Relaxed structures from a DFT study of Al at the Σ9 (114)[1-10] symmetric tilt grain boundary in fcc Cu

They can include metastable forms and reference structures, such as a clean host or a free molecule. Learned potentials proposed many of the starting structures, and made any amorphous part.

A slab (AlCu215), relaxed in r2SCAN with the first 32 atoms held:
216
Lattice="10.1135 0 0 5.0567 10.727 0 0 0 35.8" pbc="T T F"
Cu 0.633 1.252 16.306
Cu 3.161 1.252 16.306
Cu 5.69 1.252 16.306
Cu 8.218 1.252 16.306
Cu 4.426 5.955 16.878
Cu 6.954 5.955 16.878
Cu 9.482 5.955 16.878
Cu 12.01 5.955 16.878
Cu 6.954 10.02 17.302
Cu 9.482 10.02 17.302
Cu 12.01 10.02 17.302
Cu 14.539 10.02 17.302
Cu 1.897 2.639 17.849
Cu 4.426 2.639 17.849
Cu 6.954 2.639 17.849
Cu 9.482 2.639 17.849
Cu 5.69 8.003 17.95
Cu 8.218 8.003 17.95
Cu 10.746 8.003 17.95
Cu 13.274 8.003 17.95
Cu 3.161 4.656 18.496
Cu 5.69 4.656 18.496
Cu 8.218 4.656 18.496
Cu 10.746 4.656 18.496
Cu 0.633 0.592 18.92
Cu 3.161 0.592 18.92
Cu 5.69 0.592 18.92
Cu 8.218 0.592 18.92
Cu 4.426 6.616 19.492
Cu 6.954 6.616 19.492
Cu 9.482 6.616 19.492
Cu 12.01 6.616 19.492
Cu 5.682 8.279 6.501
Cu 8.21 8.279 6.501
Cu 10.739 8.278 6.501
Cu 13.267 8.279 6.501
Cu 9.475 6.106 6.95
Cu 12.003 6.106 6.95
Cu 4.418 6.106 6.95
Cu 6.946 6.106 6.95
Cu 6.946 10.295 7.475
Cu 9.474 10.295 7.476
Cu 12.003 10.295 7.476
Cu 14.531 10.295 7.475
Cu 3.153 4.061 7.904
Cu 5.681 4.061 7.904
Cu 8.21 4.061 7.904
Cu 10.738 4.061 7.904
Cu 4.417 8.01 8.541
Cu 6.946 8.01 8.541
Cu 9.474 8.01 8.541
Cu 12.002 8.01 8.541
Cu 3.152 1.516 8.58
Cu 5.681 1.516 8.58
Cu 8.209 1.516 8.58
Cu 10.738 1.516 8.58
Cu 4.416 5.664 9.337
Cu 6.944 5.664 9.337
Cu 9.473 5.664 9.337
Cu 12.001 5.664 9.337
Cu 5.683 9.898 9.589
Cu 8.211 9.898 9.589
Cu 10.74 9.898 9.589
Cu 13.268 9.898 9.589
Cu 1.889 3.265 9.946
Cu 4.417 3.265 9.946
Cu 6.946 3.265 9.946
Cu 9.474 3.265 9.946
Cu 5.682 7.438 10.586
Cu 8.211 7.438 10.586
Cu 10.739 7.438 10.585
Cu 13.267 7.438 10.585
Cu 1.893 0.965 10.775
Cu 4.422 0.965 10.775
Cu 6.95 0.965 10.775
Cu 9.478 0.965 10.775
Cu 3.155 5.005 11.399
Cu 5.683 5.005 11.399
Cu 8.211 5.005 11.399
Cu 10.74 5.005 11.399
Cu 4.422 9.294 11.661
Cu 6.951 9.295 11.66
Cu 9.479 9.294 11.661
Cu 12.007 9.294 11.661
Cu 3.16 2.7 12.143
Cu 5.689 2.7 12.143
Cu 8.217 2.7 12.143
Cu 10.745 2.701 12.144
Cu 4.423 6.779 12.632
Cu 6.951 6.779 12.632
Cu 9.48 6.779 12.632
Cu 12.008 6.779 12.632
Cu 0.633 0.369 12.876
Cu 3.162 0.369 12.876
Cu 5.691 0.369 12.876
Cu 8.219 0.369 12.876
Cu 4.426 4.416 13.568
Cu 6.954 4.416 13.568
Cu 9.482 4.416 13.567
Cu 12.01 4.416 13.567
Cu 5.691 8.623 13.688
Cu 8.219 8.623 13.688
Cu 10.747 8.623 13.688
Cu 13.275 8.623 13.688
Cu 1.899 2.12 14.314
Cu 4.428 2.12 14.314
Cu 6.956 2.12 14.314
Cu 9.484 2.12 14.314
Cu 3.162 6.211 14.732
Cu 5.69 6.211 14.731
Cu 8.219 6.211 14.731
Cu 10.747 6.211 14.731
Cu 6.956 10.402 14.882
Cu 9.485 10.402 14.882
Cu 12.013 10.402 14.882
Cu 14.541 10.402 14.882
Cu 4.426 8.119 15.766
Cu 6.954 8.119 15.766
Cu 9.482 8.119 15.766
Cu 12.01 8.118 15.766
Cu 3.16 3.863 15.871
Cu 5.689 3.864 15.871
Cu 8.217 3.863 15.872
Cu 10.745 3.863 15.871
Cu 4.424 9.228 19.927
Cu 6.953 9.227 19.926
Cu 9.482 9.227 19.928
Cu 12.009 9.227 19.929
Cu 3.161 2.755 20.033
Cu 5.691 2.755 20.033
Cu 8.217 2.755 20.032
Cu 10.746 2.755 20.032
Cu 3.164 5.039 20.915
Cu 5.692 5.04 20.917
Cu 8.22 5.04 20.915
Cu 10.749 5.039 20.914
Cu 1.897 0.847 21.067
Cu 4.427 0.848 21.067
Cu 6.954 0.848 21.069
Cu 9.482 0.848 21.067
Cu 5.691 7.485 21.483
Cu 8.22 7.485 21.482
Cu 10.748 7.484 21.485
Cu 13.277 7.484 21.485
Cu 1.898 3.259 22.108
Cu 4.427 3.259 22.108
Cu 6.955 3.261 22.11
Cu 9.482 3.26 22.109
Cu 5.689 9.781 22.231
Cu 8.219 9.78 22.23
Cu 10.747 9.781 22.233
Cu 13.275 9.782 22.234
Cu 4.425 5.733 22.922
Cu 6.955 5.734 22.923
Cu 9.484 5.733 22.922
Cu 12.011 5.732 22.918
Cu 3.159 1.418 23.167
Cu 5.688 1.419 23.17
Cu 8.216 1.419 23.17
Cu 10.745 1.418 23.167
Cu 4.426 8.064 23.656
Cu 6.954 8.065 23.651
Cu 9.481 8.063 23.655
Cu 12.01 8.066 23.656
Cu 3.159 3.93 24.133
Cu 5.687 3.935 24.137
Cu 8.216 3.934 24.136
Cu 10.744 3.929 24.132
Cu 6.949 10.368 24.398
Cu 9.475 10.371 24.399
Cu 12.005 10.374 24.404
Cu 14.536 10.37 24.399
Cu 3.153 6.327 25.029
Cu 5.684 6.329 25.024
Cu 8.216 6.327 25.023
Cu 10.747 6.324 25.028
Cu 1.89 2.068 25.216
Cu 4.416 2.078 25.215
Cu 6.947 2.086 25.216
Cu 9.478 2.077 25.214
Cu 8.209 8.624 25.85
Cu 5.685 8.625 25.85
Cu 10.735 8.634 25.852
Cu 13.273 8.636 25.852
Cu 4.419 4.529 26.209
Cu 6.947 4.54 26.211
Cu 9.476 4.527 26.209
Cu 12.004 4.512 26.204
Cu 0.623 0.293 26.464
Cu 3.152 0.292 26.464
Cu 5.676 0.313 26.458
Cu 8.213 0.315 26.458
Cu 4.432 6.873 27.233
Cu 6.946 6.876 27.224
Cu 9.461 6.871 27.232
Cu 3.154 2.635 27.265
Cu 10.737 2.634 27.265
Cu 5.682 2.652 27.264
Cu 8.209 2.651 27.264
Al 12.003 6.912 27.337
Cu 6.945 9.414 27.896
Cu 9.479 9.418 27.9
Cu 14.525 9.42 27.9
Cu 12.002 9.461 27.901
Cu 3.157 4.917 28.339
Cu 5.685 4.925 28.332
Cu 8.208 4.924 28.331
Cu 10.735 4.916 28.338
Cu 0.626 0.729 28.854
Cu 3.156 0.729 28.853
Cu 5.682 0.747 28.852
Cu 8.213 0.747 28.852
Cu 1.89 2.895 29.306
Cu 4.417 2.906 29.308
Cu 6.946 2.911 29.308
Cu 9.475 2.906 29.308

A slab (AlCu215), relaxed in r2SCAN with the first 32 atoms held:
216
Lattice="10.1135 0 0 5.0567 10.727 0 0 0 35.8" pbc="T T F"
Cu 0.633 1.252 16.306
Cu 3.161 1.252 16.306
Cu 5.69 1.252 16.306
Cu 8.218 1.252 16.306
Cu 4.426 5.955 16.878
Cu 6.954 5.955 16.878
Cu 9.482 5.955 16.878
Cu 12.01 5.955 16.878
Cu 6.954 10.02 17.302
Cu 9.482 10.02 17.302
Cu 12.01 10.02 17.302
Cu 14.539 10.02 17.302
Cu 1.897 2.639 17.849
Cu 4.426 2.639 17.849
Cu 6.954 2.639 17.849
Cu 9.482 2.639 17.849
Cu 5.69 8.003 17.95
Cu 8.218 8.003 17.95
Cu 10.746 8.003 17.95
Cu 13.274 8.003 17.95
Cu 3.161 4.656 18.496
Cu 5.69 4.656 18.496
Cu 8.218 4.656 18.496
Cu 10.746 4.656 18.496
Cu 0.633 0.592 18.92
Cu 3.161 0.592 18.92
Cu 5.69 0.592 18.92
Cu 8.218 0.592 18.92
Cu 4.426 6.616 19.492
Cu 6.954 6.616 19.492
Cu 9.482 6.616 19.492
Cu 12.01 6.616 19.492
Cu 5.681 8.277 6.501
Cu 8.209 8.276 6.5
Cu 10.738 8.276 6.5
Cu 13.266 8.277 6.501
Cu 9.474 6.104 6.95
Cu 4.417 6.104 6.951
Cu 6.946 6.104 6.95
Cu 12.002 6.104 6.95
Cu 6.945 10.293 7.476
Cu 9.473 10.293 7.476
Cu 12.002 10.293 7.476
Cu 14.53 10.293 7.476
Cu 3.152 4.06 7.905
Cu 5.68 4.06 7.904
Cu 8.209 4.059 7.904
Cu 10.737 4.059 7.904
Cu 4.416 8.008 8.541
Cu 6.945 8.008 8.541
Cu 9.473 8.008 8.541
Cu 12.001 8.008 8.541
Cu 3.152 1.514 8.58
Cu 5.68 1.514 8.58
Cu 8.209 1.514 8.58
Cu 10.737 1.514 8.58
Cu 4.415 5.663 9.338
Cu 6.944 5.663 9.337
Cu 9.472 5.662 9.337
Cu 12 5.663 9.337
Cu 5.682 9.896 9.59
Cu 8.211 9.896 9.589
Cu 10.739 9.896 9.589
Cu 13.267 9.896 9.589
Cu 1.888 3.263 9.946
Cu 4.417 3.263 9.946
Cu 6.945 3.263 9.946
Cu 9.473 3.263 9.946
Cu 5.681 7.436 10.586
Cu 8.21 7.436 10.585
Cu 10.738 7.436 10.585
Cu 13.266 7.436 10.585
Cu 1.893 0.963 10.775
Cu 4.421 0.963 10.775
Cu 6.949 0.963 10.775
Cu 9.478 0.963 10.775
Cu 3.154 5.004 11.399
Cu 5.682 5.004 11.4
Cu 8.211 5.004 11.399
Cu 10.739 5.004 11.399
Cu 4.422 9.293 11.661
Cu 6.95 9.293 11.661
Cu 9.478 9.293 11.661
Cu 12.007 9.293 11.661
Cu 3.16 2.7 12.144
Cu 5.688 2.699 12.144
Cu 8.216 2.699 12.144
Cu 10.745 2.7 12.143
Cu 4.422 6.779 12.631
Cu 6.951 6.779 12.632
Cu 9.479 6.779 12.632
Cu 12.007 6.779 12.632
Cu 0.633 0.368 12.876
Cu 3.162 0.368 12.876
Cu 5.69 0.368 12.876
Cu 8.218 0.368 12.876
Cu 4.425 4.416 13.568
Cu 6.954 4.416 13.568
Cu 9.482 4.416 13.568
Cu 12.01 4.416 13.568
Cu 5.69 8.622 13.688
Cu 8.218 8.622 13.689
Cu 10.746 8.623 13.688
Cu 13.275 8.622 13.689
Cu 1.899 2.119 14.314
Cu 4.427 2.12 14.315
Cu 6.956 2.12 14.315
Cu 9.484 2.119 14.314
Cu 3.162 6.211 14.731
Cu 5.69 6.211 14.731
Cu 8.218 6.211 14.731
Cu 10.747 6.211 14.731
Cu 6.956 10.402 14.882
Cu 9.484 10.402 14.883
Cu 12.013 10.402 14.883
Cu 14.541 10.402 14.882
Cu 4.426 8.118 15.766
Cu 6.954 8.118 15.766
Cu 9.482 8.118 15.766
Cu 12.01 8.118 15.766
Cu 3.16 3.863 15.872
Cu 5.689 3.864 15.872
Cu 8.217 3.863 15.872
Cu 10.745 3.863 15.872
Cu 4.424 9.227 19.927
Cu 6.953 9.227 19.927
Cu 9.481 9.227 19.927
Cu 12.009 9.227 19.927
Cu 3.162 2.755 20.032
Cu 5.69 2.755 20.031
Cu 8.217 2.755 20.032
Cu 10.746 2.755 20.032
Cu 3.162 5.04 20.917
Cu 5.691 5.04 20.918
Cu 8.221 5.04 20.917
Cu 10.748 5.04 20.917
Cu 1.897 0.848 21.067
Cu 4.426 0.847 21.066
Cu 6.953 0.847 21.066
Cu 9.482 0.847 21.067
Cu 5.691 7.484 21.483
Cu 8.22 7.484 21.484
Cu 10.748 7.483 21.484
Cu 13.276 7.484 21.484
Cu 1.898 3.258 22.106
Cu 4.427 3.26 22.107
Cu 6.953 3.26 22.108
Cu 9.482 3.259 22.107
Cu 5.689 9.78 22.229
Cu 8.218 9.78 22.23
Cu 10.746 9.78 22.232
Cu 13.274 9.78 22.23
Cu 4.425 5.734 22.924
Cu 6.955 5.734 22.924
Cu 9.483 5.732 22.927
Cu 12.01 5.732 22.927
Cu 3.16 1.418 23.165
Cu 5.687 1.419 23.167
Cu 8.213 1.417 23.165
Cu 10.744 1.417 23.167
Cu 4.424 8.064 23.654
Cu 6.953 8.064 23.653
Cu 9.481 8.065 23.655
Cu 12.008 8.064 23.656
Cu 3.161 3.931 24.133
Cu 5.686 3.931 24.138
Cu 8.212 3.93 24.133
Cu 10.743 3.928 24.129
Cu 6.948 10.369 24.396
Cu 9.476 10.372 24.399
Cu 12.004 10.371 24.399
Cu 14.531 10.369 24.396
Cu 3.156 6.329 25.029
Cu 5.686 6.327 25.021
Cu 8.215 6.328 25.028
Cu 10.742 6.329 25.031
Cu 1.892 2.072 25.211
Cu 4.418 2.077 25.214
Cu 6.945 2.077 25.214
Cu 9.471 2.071 25.21
Cu 5.681 8.627 25.847
Cu 13.265 8.63 25.849
Cu 8.21 8.63 25.85
Cu 10.737 8.633 25.851
Cu 4.416 4.537 26.212
Cu 6.949 4.537 26.211
Cu 9.478 4.529 26.204
Cu 12 4.53 26.203
Cu 0.622 0.294 26.456
Cu 3.149 0.302 26.46
Cu 5.679 0.307 26.462
Cu 8.209 0.301 26.46
Cu 4.42 6.881 27.216
Cu 6.94 6.881 27.217
Cu 9.467 6.893 27.239
Cu 12.007 6.893 27.239
Cu 3.152 2.648 27.261
Cu 8.208 2.646 27.261
Cu 10.737 2.64 27.252
Cu 5.68 2.653 27.261
Cu 6.944 9.424 27.891
Cu 9.472 9.43 27.894
Cu 11.999 9.43 27.894
Cu 14.527 9.424 27.891
Cu 3.156 4.943 28.337
Cu 5.681 4.932 28.326
Cu 8.205 4.941 28.337
Al 10.737 5.007 28.43
Cu 0.625 0.742 28.844
Cu 3.152 0.747 28.848
Cu 5.681 0.745 28.85
Cu 8.211 0.746 28.848
Cu 1.887 2.926 29.313
Cu 4.417 2.919 29.304
Cu 6.944 2.918 29.304
Cu 9.475 2.925 29.313

A slab (AlCu215), relaxed in r2SCAN with the first 32 atoms held:
216
Lattice="10.1135 0 0 5.0567 10.727 0 0 0 35.8" pbc="T T F"
Cu 0.633 1.252 16.306
Cu 3.161 1.252 16.306
Cu 5.69 1.252 16.306
Cu 8.218 1.252 16.306
Cu 4.426 5.955 16.878
Cu 6.954 5.955 16.878
Cu 9.482 5.955 16.878
Cu 12.01 5.955 16.878
Cu 6.954 10.02 17.302
Cu 9.482 10.02 17.302
Cu 12.01 10.02 17.302
Cu 14.539 10.02 17.302
Cu 1.897 2.639 17.849
Cu 4.426 2.639 17.849
Cu 6.954 2.639 17.849
Cu 9.482 2.639 17.849
Cu 5.69 8.003 17.95
Cu 8.218 8.003 17.95
Cu 10.746 8.003 17.95
Cu 13.274 8.003 17.95
Cu 3.161 4.656 18.496
Cu 5.69 4.656 18.496
Cu 8.218 4.656 18.496
Cu 10.746 4.656 18.496
Cu 0.633 0.592 18.92
Cu 3.161 0.592 18.92
Cu 5.69 0.592 18.92
Cu 8.218 0.592 18.92
Cu 4.426 6.616 19.492
Cu 6.954 6.616 19.492
Cu 9.482 6.616 19.492
Cu 12.01 6.616 19.492
Cu 5.681 8.278 6.501
Cu 8.209 8.278 6.501
Cu 10.737 8.278 6.501
Cu 13.266 8.278 6.501
Cu 4.417 6.106 6.95
Cu 6.945 6.105 6.95
Cu 9.474 6.105 6.95
Cu 12.002 6.106 6.95
Cu 6.945 10.294 7.476
Cu 9.473 10.294 7.476
Cu 12.002 10.294 7.476
Cu 14.53 10.295 7.476
Cu 3.152 4.061 7.905
Cu 5.68 4.061 7.905
Cu 8.209 4.061 7.904
Cu 10.737 4.061 7.904
Cu 4.416 8.01 8.541
Cu 6.944 8.01 8.541
Cu 9.473 8.009 8.541
Cu 12.001 8.01 8.541
Cu 3.152 1.515 8.581
Cu 5.68 1.515 8.58
Cu 8.208 1.515 8.581
Cu 10.736 1.515 8.581
Cu 4.415 5.664 9.337
Cu 6.943 5.664 9.338
Cu 9.472 5.664 9.338
Cu 12 5.664 9.337
Cu 5.682 9.898 9.589
Cu 8.21 9.898 9.59
Cu 10.739 9.897 9.59
Cu 13.267 9.898 9.59
Cu 1.888 3.264 9.946
Cu 4.416 3.264 9.946
Cu 6.945 3.264 9.946
Cu 9.473 3.264 9.946
Cu 5.681 7.438 10.586
Cu 8.21 7.437 10.586
Cu 10.738 7.438 10.586
Cu 13.266 7.438 10.586
Cu 1.892 0.964 10.776
Cu 4.421 0.964 10.775
Cu 6.949 0.964 10.776
Cu 9.477 0.964 10.775
Cu 3.154 5.005 11.399
Cu 5.682 5.005 11.399
Cu 8.21 5.005 11.399
Cu 10.739 5.005 11.399
Cu 4.422 9.294 11.661
Cu 6.95 9.294 11.661
Cu 9.478 9.294 11.661
Cu 12.007 9.294 11.661
Cu 3.159 2.7 12.144
Cu 5.688 2.7 12.144
Cu 8.216 2.7 12.144
Cu 10.744 2.7 12.144
Cu 4.422 6.779 12.632
Cu 6.951 6.779 12.632
Cu 9.479 6.779 12.632
Cu 12.007 6.779 12.632
Cu 0.633 0.368 12.876
Cu 3.162 0.368 12.876
Cu 5.69 0.368 12.876
Cu 8.218 0.368 12.876
Cu 4.425 4.416 13.568
Cu 6.953 4.416 13.568
Cu 9.482 4.416 13.568
Cu 12.01 4.416 13.567
Cu 5.69 8.623 13.688
Cu 8.218 8.622 13.688
Cu 10.747 8.622 13.688
Cu 13.275 8.623 13.688
Cu 1.899 2.12 14.314
Cu 4.427 2.12 14.314
Cu 6.955 2.12 14.314
Cu 9.484 2.12 14.314
Cu 3.162 6.211 14.731
Cu 5.689 6.211 14.731
Cu 8.218 6.211 14.731
Cu 10.747 6.211 14.731
Cu 6.956 10.402 14.882
Cu 9.485 10.402 14.882
Cu 12.013 10.402 14.883
Cu 14.541 10.402 14.882
Cu 4.425 8.118 15.766
Cu 6.953 8.118 15.766
Cu 9.482 8.118 15.766
Cu 12.01 8.118 15.766
Cu 3.159 3.863 15.871
Cu 5.688 3.863 15.871
Cu 8.216 3.863 15.871
Cu 10.745 3.863 15.87
Cu 4.424 9.227 19.928
Cu 6.953 9.227 19.925
Cu 9.482 9.227 19.929
Cu 12.01 9.228 19.929
Cu 3.161 2.755 20.033
Cu 5.69 2.756 20.034
Cu 8.218 2.756 20.033
Cu 10.746 2.755 20.032
Cu 3.165 5.038 20.915
Cu 5.693 5.04 20.917
Cu 8.22 5.04 20.916
Cu 10.747 5.038 20.914
Cu 1.897 0.848 21.067
Cu 4.426 0.849 21.068
Cu 6.954 0.849 21.069
Cu 9.481 0.848 21.068
Cu 5.692 7.483 21.483
Cu 8.219 7.483 21.483
Cu 10.747 7.484 21.482
Cu 13.277 7.484 21.482
Cu 1.897 3.258 22.11
Cu 4.427 3.259 22.111
Cu 6.954 3.26 22.113
Cu 9.481 3.259 22.112
Cu 5.69 9.78 22.228
Cu 8.217 9.78 22.227
Cu 10.746 9.78 22.233
Cu 13.274 9.78 22.234
Cu 4.426 5.732 22.923
Cu 6.955 5.734 22.926
Cu 9.483 5.732 22.923
Cu 12.011 5.731 22.916
Cu 3.159 1.417 23.167
Cu 5.688 1.415 23.172
Cu 8.215 1.415 23.173
Cu 10.744 1.417 23.168
Cu 4.425 8.063 23.651
Cu 6.953 8.066 23.654
Cu 9.48 8.063 23.65
Cu 12.009 8.059 23.65
Cu 3.157 3.933 24.136
Cu 5.686 3.935 24.14
Cu 8.216 3.934 24.14
Cu 10.745 3.933 24.136
Cu 6.948 10.371 24.397
Cu 9.469 10.368 24.396
Cu 12.004 10.365 24.404
Cu 14.54 10.368 24.397
Cu 3.155 6.325 25.022
Cu 5.683 6.333 25.027
Cu 8.217 6.331 25.026
Cu 10.745 6.323 25.021
Cu 1.889 2.074 25.215
Cu 4.414 2.081 25.213
Cu 6.946 2.083 25.215
Cu 9.478 2.081 25.212
Cu 10.735 8.626 25.842
Cu 13.269 8.628 25.843
Cu 5.683 8.63 25.852
Cu 8.207 8.629 25.851
Cu 4.416 4.537 26.212
Cu 6.946 4.541 26.21
Cu 9.477 4.536 26.211
Cu 12.003 4.527 26.211
Cu 5.679 0.305 26.45
Cu 8.207 0.307 26.45
Cu 0.622 0.301 26.462
Cu 3.151 0.3 26.462
Cu 4.414 6.881 27.228
Cu 6.944 6.883 27.224
Cu 9.474 6.88 27.227
Cu 12 6.87 27.23
Cu 3.153 2.641 27.263
Cu 5.68 2.647 27.26
Cu 8.208 2.647 27.26
Cu 10.735 2.641 27.262
Cu 6.944 9.421 27.895
Cu 9.469 9.422 27.903
Cu 14.532 9.425 27.903
Al 12 9.358 27.982
Cu 3.151 4.925 28.328
Cu 5.68 4.931 28.325
Cu 8.208 4.931 28.324
Cu 10.737 4.924 28.327
Cu 0.628 0.74 28.853
Cu 3.147 0.74 28.853
Cu 5.677 0.733 28.854
Cu 8.211 0.734 28.855
Cu 1.887 2.913 29.303
Cu 4.417 2.91 29.302
Cu 6.944 2.911 29.299
Cu 9.471 2.91 29.302

A slab (AlCu215), relaxed in r2SCAN with the first 32 atoms held:
216
Lattice="10.1135 0 0 5.0567 10.727 0 0 0 35.8" pbc="T T F"
Cu 0.633 1.252 16.306
Cu 3.161 1.252 16.306
Cu 5.69 1.252 16.306
Cu 8.218 1.252 16.306
Cu 4.426 5.955 16.878
Cu 6.954 5.955 16.878
Cu 9.482 5.955 16.878
Cu 12.01 5.955 16.878
Cu 6.954 10.02 17.302
Cu 9.482 10.02 17.302
Cu 12.01 10.02 17.302
Cu 14.539 10.02 17.302
Cu 1.897 2.639 17.849
Cu 4.426 2.639 17.849
Cu 6.954 2.639 17.849
Cu 9.482 2.639 17.849
Cu 5.69 8.003 17.95
Cu 8.218 8.003 17.95
Cu 10.746 8.003 17.95
Cu 13.274 8.003 17.95
Cu 3.161 4.656 18.496
Cu 5.69 4.656 18.496
Cu 8.218 4.656 18.496
Cu 10.746 4.656 18.496
Cu 0.633 0.592 18.92
Cu 3.161 0.592 18.92
Cu 5.69 0.592 18.92
Cu 8.218 0.592 18.92
Cu 4.426 6.616 19.492
Cu 6.954 6.616 19.492
Cu 9.482 6.616 19.492
Cu 12.01 6.616 19.492
Cu 5.682 8.277 6.5
Cu 8.21 8.277 6.5
Cu 10.738 8.277 6.5
Cu 13.267 8.277 6.5
Cu 4.418 6.104 6.949
Cu 6.946 6.104 6.949
Cu 9.475 6.104 6.949
Cu 12.003 6.104 6.95
Cu 6.946 10.293 7.475
Cu 9.474 10.293 7.476
Cu 12.003 10.293 7.476
Cu 14.531 10.293 7.476
Cu 3.153 4.06 7.904
Cu 5.681 4.061 7.904
Cu 8.209 4.06 7.904
Cu 10.738 4.06 7.904
Cu 4.417 8.009 8.54
Cu 6.946 8.009 8.54
Cu 9.474 8.008 8.54
Cu 12.002 8.008 8.54
Cu 3.152 1.514 8.58
Cu 5.681 1.514 8.58
Cu 8.21 1.514 8.58
Cu 10.737 1.514 8.58
Cu 4.416 5.663 9.337
Cu 6.944 5.663 9.337
Cu 9.473 5.663 9.337
Cu 12.001 5.663 9.337
Cu 5.683 9.896 9.59
Cu 8.211 9.896 9.589
Cu 10.739 9.896 9.589
Cu 13.268 9.896 9.59
Cu 1.889 3.263 9.946
Cu 4.417 3.264 9.946
Cu 6.946 3.264 9.946
Cu 9.474 3.263 9.946
Cu 5.682 7.436 10.585
Cu 8.211 7.436 10.585
Cu 10.739 7.436 10.585
Cu 13.267 7.437 10.585
Cu 1.893 0.963 10.775
Cu 4.421 0.964 10.774
Cu 6.95 0.963 10.774
Cu 9.478 0.963 10.775
Cu 3.155 5.005 11.399
Cu 5.683 5.005 11.398
Cu 8.211 5.005 11.398
Cu 10.74 5.005 11.399
Cu 4.422 9.293 11.661
Cu 6.951 9.293 11.661
Cu 9.479 9.293 11.661
Cu 12.007 9.293 11.661
Cu 3.16 2.7 12.144
Cu 5.688 2.7 12.144
Cu 8.217 2.7 12.143
Cu 10.745 2.7 12.143
Cu 4.423 6.779 12.631
Cu 6.952 6.779 12.631
Cu 9.48 6.779 12.631
Cu 12.008 6.779 12.631
Cu 0.633 0.368 12.876
Cu 3.162 0.368 12.876
Cu 5.69 0.368 12.875
Cu 8.218 0.368 12.876
Cu 4.426 4.416 13.566
Cu 6.954 4.416 13.566
Cu 9.482 4.416 13.567
Cu 12.011 4.416 13.567
Cu 5.69 8.622 13.688
Cu 8.219 8.623 13.688
Cu 10.747 8.622 13.688
Cu 13.275 8.622 13.688
Cu 1.899 2.12 14.314
Cu 4.427 2.12 14.315
Cu 6.956 2.12 14.314
Cu 9.484 2.119 14.314
Cu 3.162 6.21 14.731
Cu 5.691 6.211 14.73
Cu 8.219 6.21 14.731
Cu 10.747 6.21 14.732
Cu 6.957 10.402 14.882
Cu 9.485 10.402 14.882
Cu 12.013 10.402 14.882
Cu 14.542 10.402 14.882
Cu 4.426 8.118 15.766
Cu 6.954 8.118 15.766
Cu 9.482 8.118 15.766
Cu 12.01 8.118 15.766
Cu 3.16 3.863 15.871
Cu 5.688 3.863 15.869
Cu 8.216 3.863 15.871
Cu 10.745 3.863 15.871
Cu 4.425 9.227 19.928
Cu 6.954 9.227 19.928
Cu 9.482 9.227 19.925
Cu 12.009 9.227 19.926
Cu 3.161 2.756 20.032
Cu 5.689 2.756 20.033
Cu 8.218 2.756 20.032
Cu 10.746 2.756 20.033
Cu 3.163 5.04 20.915
Cu 5.692 5.039 20.916
Cu 8.221 5.04 20.916
Cu 10.749 5.04 20.917
Cu 1.897 0.85 21.069
Cu 4.425 0.849 21.067
Cu 6.954 0.849 21.067
Cu 9.483 0.85 21.069
Cu 5.692 7.482 21.484
Cu 8.22 7.483 21.485
Cu 10.748 7.484 21.485
Cu 13.276 7.483 21.483
Cu 1.897 3.261 22.111
Cu 4.425 3.26 22.111
Cu 6.955 3.261 22.111
Cu 9.483 3.261 22.111
Cu 5.689 9.78 22.227
Cu 8.22 9.78 22.227
Cu 10.746 9.781 22.23
Cu 13.272 9.78 22.226
Cu 4.425 5.731 22.923
Cu 6.955 5.731 22.923
Cu 9.483 5.732 22.925
Cu 12.011 5.732 22.925
Cu 3.159 1.417 23.169
Cu 5.687 1.417 23.164
Cu 8.215 1.416 23.168
Cu 10.744 1.415 23.174
Cu 4.425 8.065 23.652
Cu 6.952 8.065 23.652
Cu 9.48 8.066 23.655
Cu 12.011 8.066 23.655
Cu 3.158 3.932 24.14
Cu 5.687 3.933 24.136
Cu 8.215 3.932 24.14
Cu 10.743 3.93 24.144
Cu 6.952 10.366 24.393
Cu 9.478 10.372 24.401
Cu 12.002 10.372 24.401
Cu 14.528 10.366 24.392
Cu 3.161 6.333 25.023
Cu 5.686 6.329 25.022
Cu 8.211 6.334 25.024
Cu 10.743 6.332 25.024
Cu 1.895 2.076 25.215
Cu 4.421 2.076 25.212
Cu 6.943 2.076 25.212
Cu 9.469 2.076 25.215
Cu 5.682 8.63 25.85
Cu 8.208 8.634 25.855
Cu 10.738 8.629 25.85
Cu 13.268 8.633 25.855
Cu 4.421 4.537 26.209
Cu 6.945 4.537 26.209
Cu 9.471 4.546 26.208
Cu 12.008 4.546 26.208
Cu 0.623 0.307 26.444
Cu 3.151 0.306 26.465
Cu 5.679 0.302 26.468
Cu 8.207 0.304 26.465
Cu 10.738 2.655 27.244
Cu 4.418 6.883 27.218
Cu 6.945 6.883 27.219
Cu 9.472 6.884 27.221
Cu 12.004 6.884 27.22
Cu 5.681 2.647 27.262
Cu 8.207 2.65 27.258
Cu 3.156 2.651 27.258
Cu 6.947 9.423 27.907
Cu 9.475 9.421 27.897
Cu 11.998 9.421 27.897
Cu 14.526 9.423 27.907
Cu 3.152 4.933 28.324
Cu 5.682 4.937 28.324
Cu 8.211 4.932 28.325
Cu 10.739 4.935 28.32
Al 0.626 0.701 28.941
Cu 3.169 0.736 28.872
Cu 5.682 0.744 28.852
Cu 8.195 0.736 28.872
Cu 1.89 2.908 29.305
Cu 4.42 2.921 29.304
Cu 6.944 2.921 29.304
Cu 9.473 2.907 29.304
